Relaxed crystal structures

Rb2BaMo2O8 (R-3m), relaxed in r2SCAN+rVV10:
{"group": "R-3m", "cell": {"a": 5.998, "c": 22.12}, "sites": [["Rb", "6c", 0, 0, 0.1968], ["Ba", "3a", 0, 0, 0], ["Mo", "6c", 0, 0, 0.4019], ["O", "6c", 0, 0, 0.3223], ["O", "18h", 0.1613, 0.8387, 0.5723]]}

MoO3 (P63/m), relaxed in r2SCAN+rVV10:
{"group": "P6_3/m", "cell": {"a": 10.602, "c": 3.69}, "sites": [["Mo", "6h", 0.3509, 0.4587, 0.25], ["O", "6h", 0.5791, 0.4993, 0.25], ["O", "6h", 0.2121, 0.4983, 0.25], ["O", "6h", 0.2656, 0.2769, 0.25]]}

MoO3 (P21/c), relaxed in r2SCAN+rVV10:
{"group": "P2_1/c", "cell": {"a": 5.241, "b": 5.007, "c": 7.707, "beta": 92.82}, "sites": [["Mo", "4e", 0.2592, 0.2328, 0.2977], ["O", "4e", 0.0434, 0.9591, 0.2993], ["O", "4e", 0.5548, 0.052, 0.3002], ["O", "4e", 0.2539, 0.3522, 0.5067]]}

MoO3 (P31m), relaxed in r2SCAN+rVV10:
{"group": "P31m", "cell": {"a": 7.313, "c": 3.939}, "sites": [["Mo", "3c", 0.5381, 0, 0.075], ["O", "3c", 0.5143, 0, 0.5103], ["O", "6d", 0.4242, 0.2047, 0.0073]]}

RbMo3O9 (C2/m), relaxed in r2SCAN+rVV10:
{"group": "C2/m", "cell": {"a": 14.638, "b": 7.667, "c": 6.399, "beta": 92.89}, "sites": [["Rb", "4i", 0.1837, 0.5, 0.3403], ["Mo", "4i", 0.122, 0, 0.1411], ["Mo", "8j", 0.9403, 0.2595, 0.2322], ["O", "8j", 0.0818, 0.2366, 0.0878], ["O", "4h", 0, 0.2595, 0.5], ["O", "8j", 0.8303, 0.2609, 0.2947], ["O", "4i", 0.961, 0, 0.1939], ["O", "4i", 0.1479, 0, 0.403], ["O", "4i", 0.2239, 0, 0.025], ["O", "4i", 0.9614, 0.5, 0.204]]}

RbMo4O12 (C2/m), relaxed in r2SCAN+rVV10:
{"group": "C2/m", "cell": {"a": 7.407, "b": 7.501, "c": 9.635, "beta": 101.84}, "sites": [["Rb", "2a", 0, 0, 0], ["Mo", "8j", 0.1666, 0.2491, 0.6558], ["O", "4i", 0.1491, 0, 0.626], ["O", "4i", 0.3282, 0, 0.3636], ["O", "8j", 0.0984, 0.2592, 0.4008], ["O", "8j", 0.214, 0.2431, 0.8354]]}

Rb2Mo7O22 (P1), relaxed in r2SCAN:
{"group": "P1", "cell": {"a": 7.872, "b": 7.434, "c": 9.417, "alpha": 77.37, "beta": 88.51, "gamma": 89.65}, "sites": [["Rb", "1a", 0.25, 0.12, 0.47], ["Rb", "1a", 0.8089, 0.5717, 0.4781], ["Mo", "1a", 0.0641, 0.4405, 0.1153], ["Mo", "1a", 0.5381, 0.9282, 0.1292], ["Mo", "1a", 0.5513, 0.4307, 0.1312], ["Mo", "1a", 0.9862, 0.2459, 0.8333], ["Mo", "1a", 0.9872, 0.7537, 0.821], ["Mo", "1a", 0.4924, 0.2632, 0.8223], ["Mo", "1a", 0.4941, 0.7705, 0.8166], ["O", "1a", 1.0169, 0.3876, 0.299], ["O", "1a", 0.3732, 0.9092, 0.2511], ["O", "1a", 0.5416, 0.382, 0.3152], ["O", "1a", 0.293, 0.4231, 0.1131], ["O", "1a", 0.714, 0.8826, 0.2303], ["O", "1a", 0.7676, 0.4523, 0.0969], ["O", "1a", 0.0139, 0.2317, 0.0468], ["O", "1a", 0.0306, 0.6841, 0.0518], ["O", "1a", 0.5407, 0.1962, 0.0669], ["O", "1a", 0.5138, 0.6982, 0.0656], ["O", "1a", 1.0497, 0.3156, 0.6529], ["O", "1a", 1.023, 0.822, 0.6363], ["O", "1a", 0.506, 0.2955, 0.6386], ["O", "1a", 0.5273, 0.8358, 0.6341], ["O", "1a", 0.7653, 0.2819, 0.8244], ["O", "1a", 0.7652, 0.7378, 0.836], ["O", "1a", 0.2785, 0.2264, 0.8573], ["O", "1a", 0.2761, 0.7894, 0.8316], ["O", "1a", 0.0002, -0.0019, 0.8635], ["O", "1a", 0.0493, 0.5101, 0.8527], ["O", "1a", 0.546, -0.0057, 0.8898], ["O", "1a", 0.5074, 0.5048, 0.8618]]}

Rb2Mo8O25 (C2/m), relaxed in r2SCAN+rVV10:
{"group": "C2/m", "cell": {"a": 19.086, "b": 3.697, "c": 16.211, "beta": 114.15}, "sites": [["Rb", "4i", 0.3963, 0, 0.2252], ["Mo", "4i", 0.0485, 0, 0.1291], ["Mo", "4i", 0.1356, 0, 0.3791], ["Mo", "4i", 0.2176, 0, 0.6422], ["Mo", "4i", 0.3179, 0, 0.915], ["O", "2a", 0, 0, 0], ["O", "4i", 0.1163, 0, 0.2471], ["O", "4i", 0.179, 0, 0.4985], ["O", "4i", 0.2708, 0, 0.7578], ["O", "4i", 0.363, 0, 1.029], ["O", "4i", 0.5742, 0, 0.1168], ["O", "4i", 0.6623, 0, 0.3708], ["O", "4i", 0.7367, 0, 0.6219], ["O", "4i", 0.8359, 0, 0.8925], ["O", "4i", 0.9684, 0, 0.1496], ["O", "4i", 0.0408, 0, 0.3559], ["O", "4i", 0.127, 0, 0.6373], ["O", "4i", 0.2224, 0, 0.8929]]}

RbMo4O12 (C2/m), no spin, relaxed in r2SCAN+rVV10:
{"group": "C2/m", "cell": {"a": 7.409, "b": 7.501, "c": 9.633, "beta": 101.76}, "sites": [["Rb", "2a", 0, 0, 0], ["Mo", "8j", 0.1663, 0.2492, 0.6558], ["O", "4i", 0.1496, 0, 0.626], ["O", "4i", 0.3296, 0, 0.3646], ["O", "8j", 0.0985, 0.2584, 0.4004], ["O", "8j", 0.2135, 0.2438, 0.8353]]}

MoO3 (Ama2), relaxed in r2SCAN+rVV10:
{"group": "Ama2", "cell": {"a": 3.685, "b": 13.878, "c": 3.873}, "sites": [["Mo", "4b", 0.25, 0.1057, 0.078], ["O", "4b", 0.25, 0.9335, 0.0151], ["O", "4b", 0.25, 0.0888, 0.5266], ["O", "4b", 0.25, 0.2254, 0.0376]]}
